Relaxed structures: R-3m Ti8C5(01-12) on Fm-3m NaBr(100)

1 cell of Ti8C5(01-12) on 2 of NaBr(100), with [2-1-10] along [001]; the film is strained by −3.0% and −3.7% in the plane and +2.3% along its normal. The learned potential PET-MAD placed the film on the substrate, for up to three pairs of terminations. DFT then relaxed up to 6 Å on each side of the interface, with the rest of the substrate held and the rest of the film rigid, and the same atoms of each slab alone.

The interface (14 Br, 15 C, 14 Na and 24 Ti atoms), relaxed in r2SCAN+rVV10:
67
Lattice="4.165 4.165 0 -4.165 4.165 0 0 0 46.08" pbc="T T F"
Br -2.081 6.242 7.138
Br 2.084 6.242 7.138
Na -4.162 4.162 7.267
Na 0.003 4.162 7.267
Na -2.074 2.085 10.129
Na -2.074 6.25 10.129
Br 0 4.162 10.166
Br 0 8.327 10.166
Na 0 0 13.099
Br -2.083 2.083 13.099
Br 2.083 2.083 13.099
Na 0 4.165 13.099
Br 0 0 16.044
Na -2.082 2.082 16.044
Na 2.083 2.083 16.044
Br 0 4.165 16.044
Na 0 0 18.989
Br -2.082 2.082 18.989
Br 2.083 2.083 18.989
Na 0 4.165 18.989
Br -0.02 0.02 21.937
Br 0.014 4.15 21.931
Na -2.066 6.232 21.9
Na 2.06 6.269 21.933
Na 0.081 4.075 24.865
Na 4.056 4.271 24.878
Br -2.001 6.165 24.855
Br 2.004 6.321 24.872
Ti 2.071 2.101 27.656
C 0.071 2.032 27.788
C 2.141 4.101 27.789
Ti -1.974 1.981 27.882
Ti -4.119 4.127 28.08
Ti 0.069 4.104 28.096
Ti 0.023 2.033 30.017
Ti 2.14 4.15 30.017
C -2.041 2.049 30.059
C -4.12 4.128 30.116
C 0.067 4.106 30.128
Ti -2.029 4.103 30.164
Ti 0.07 6.202 30.164
Ti -2.059 2.067 32.185
Ti -4.106 4.114 32.272
C -2.045 4.132 32.29
Ti 0.015 4.158 32.296
C 0.04 6.219 32.291
Ti -2.032 6.204 32.366
Ti -2.059 4.169 34.402
Ti -0.002 6.238 34.402
C -4.14 4.147 34.492
C 0.023 4.151 34.49
C -2.059 6.229 34.482
Ti 0.048 2.069 34.576
Ti 2.103 4.126 34.577
Ti 2.076 2.095 36.622
Ti 0.003 0.002 36.663
Ti -2.058 2.061 36.716
C 0.013 2.075 36.687
Ti 0.02 4.149 36.653
C 2.094 4.156 36.69
Ti -0.04 2.081 38.761
Ti -2.074 4.122 38.836
Ti 2.087 4.208 38.764
Ti 0.049 6.245 38.836
C -2.084 2.087 38.869
C -4.145 4.152 38.966
C -0.002 4.17 38.975

The strained slab of R-3m Ti8C5(01-12) alone (15 C and 24 Ti atoms), relaxed in r2SCAN+rVV10:
39
Lattice="4.165 4.165 0 -4.165 4.165 0 0 0 25.6" pbc="T T F"
C 0.084 2.014 7.219
C 2.158 4.088 7.219
Ti -2.057 6.229 7.288
Ti -1.964 1.97 7.38
Ti -4.112 4.119 7.429
Ti 0.104 4.068 7.427
Ti 0.051 2.018 9.43
Ti 2.154 4.12 9.43
C -2.014 2.021 9.498
C -4.101 4.108 9.507
C 0.073 4.099 9.511
Ti -2.012 4.075 9.568
Ti 0.097 6.184 9.568
Ti -2.04 2.047 11.607
Ti -4.087 4.094 11.677
C -2.028 4.116 11.695
Ti 0.035 4.138 11.695
C 0.056 6.2 11.695
Ti -2.016 6.187 11.769
Ti -2.042 4.151 13.807
Ti 0.015 6.22 13.807
C -4.123 4.129 13.897
C 0.041 4.132 13.895
C -2.042 6.211 13.887
Ti 0.065 2.051 13.981
Ti 2.121 4.108 13.982
Ti -2.071 6.241 16.027
Ti -2.04 2.042 16.121
C 0.03 2.057 16.092
Ti -4.145 4.149 16.068
Ti 0.038 4.13 16.058
C 2.111 4.137 16.095
Ti -0.023 2.063 18.166
Ti -2.057 4.103 18.241
Ti 2.105 4.19 18.169
Ti 0.067 6.227 18.241
C -2.067 2.069 18.274
C -4.128 4.133 18.371
C 0.016 4.152 18.38

The interface (14 Br, 15 C, 14 Na and 24 Ti atoms), relaxed in r2SCAN+rVV10:
67
Lattice="4.165 4.165 0 -4.165 4.165 0 0 0 46.08" pbc="T T F"
Br -2.081 6.242 7.14
Br 2.084 6.242 7.14
Na -4.162 4.162 7.269
Na 0.003 4.162 7.269
Na -2.074 2.085 10.131
Na -2.074 6.25 10.131
Br 0 4.162 10.168
Br 0 8.327 10.168
Na 0 0 13.101
Br -2.083 2.083 13.101
Br 2.083 2.083 13.101
Na 0 4.165 13.101
Br 0 0 16.046
Na -2.082 2.082 16.046
Na 2.083 2.083 16.046
Br 0 4.165 16.046
Na 0 0 18.991
Br -2.082 2.082 18.991
Br 2.083 2.083 18.991
Na 0 4.165 18.991
Na 2.028 2.106 21.943
Na 2.047 6.252 21.869
Br -0.053 4.185 21.976
Br 4.127 4.173 21.977
Br 2.019 6.253 24.654
Na 4.081 4.174 25.049
Na -0.16 4.257 25.034
Br 1.917 2.177 25.532
C -0.216 4.277 27.706
C 3.937 4.291 27.715
Ti -0.28 2.2 27.888
Ti 1.861 4.338 27.889
Ti -2.306 4.236 28.011
Ti -0.176 6.366 28.01
C 1.864 6.36 27.98
C -2.322 4.302 30.085
Ti -0.248 4.307 30.117
Ti 3.938 4.287 30.098
C -0.242 6.381 30.085
Ti 1.831 6.393 30.076
Ti 1.859 2.201 30.157
Ti -2.341 4.34 32.196
Ti -0.282 6.4 32.196
C 1.822 2.237 32.297
C -0.259 4.317 32.303
C 3.905 4.319 32.298
Ti -0.241 2.236 32.401
Ti 1.822 4.299 32.402
Ti 1.787 2.272 34.427
C -0.272 2.247 34.504
Ti -0.257 4.314 34.506
C 1.811 4.328 34.506
Ti 3.878 4.347 34.517
Ti 1.833 6.389 34.6
Ti -0.302 2.253 36.619
Ti 1.803 4.357 36.62
Ti -2.362 4.317 36.747
C -0.288 4.344 36.697
C 3.894 4.327 36.694
Ti -0.258 6.419 36.745
C 1.805 6.417 36.722
Ti 3.906 4.316 38.758
Ti -0.307 4.363 38.765
Ti 1.76 6.461 38.826
Ti 1.841 2.216 38.913
C -2.366 4.346 38.988
C -0.291 6.421 38.987

The strained slab of R-3m Ti8C5(01-12) alone (15 C and 24 Ti atoms), relaxed in r2SCAN+rVV10:
39
Lattice="4.165 4.165 0 -4.165 4.165 0 0 0 25.6" pbc="T T F"
C -0.247 4.29 7.224
C 3.888 4.32 7.198
C 1.817 6.391 7.247
Ti -0.31 2.221 7.279
Ti 1.822 4.353 7.278
Ti -2.348 4.27 7.401
Ti -0.227 6.391 7.401
Ti 1.802 6.406 9.428
Ti 1.829 2.215 9.549
C -2.355 4.316 9.48
Ti -0.284 4.327 9.518
Ti 3.907 4.301 9.492
C -0.273 6.398 9.48
Ti -2.369 4.351 11.59
Ti -0.308 6.412 11.59
C 1.793 2.25 11.693
C -0.289 4.332 11.703
C 3.877 4.332 11.694
Ti -0.27 2.251 11.792
Ti 1.792 4.313 11.793
Ti 1.759 2.284 13.82
C -0.299 2.259 13.897
Ti -0.285 4.327 13.899
C 1.783 4.341 13.899
Ti 3.85 4.359 13.91
Ti 1.805 6.401 13.993
Ti -0.329 2.266 16.012
Ti 1.775 4.37 16.013
Ti -2.39 4.329 16.14
C 3.867 4.34 16.087
C -0.315 4.356 16.091
Ti -0.286 6.432 16.138
C 1.777 6.429 16.115
Ti 3.879 4.329 18.152
Ti -0.335 4.375 18.158
Ti 1.732 6.473 18.219
Ti 1.814 2.228 18.306
C -2.394 4.358 18.382
C -0.319 6.434 18.381
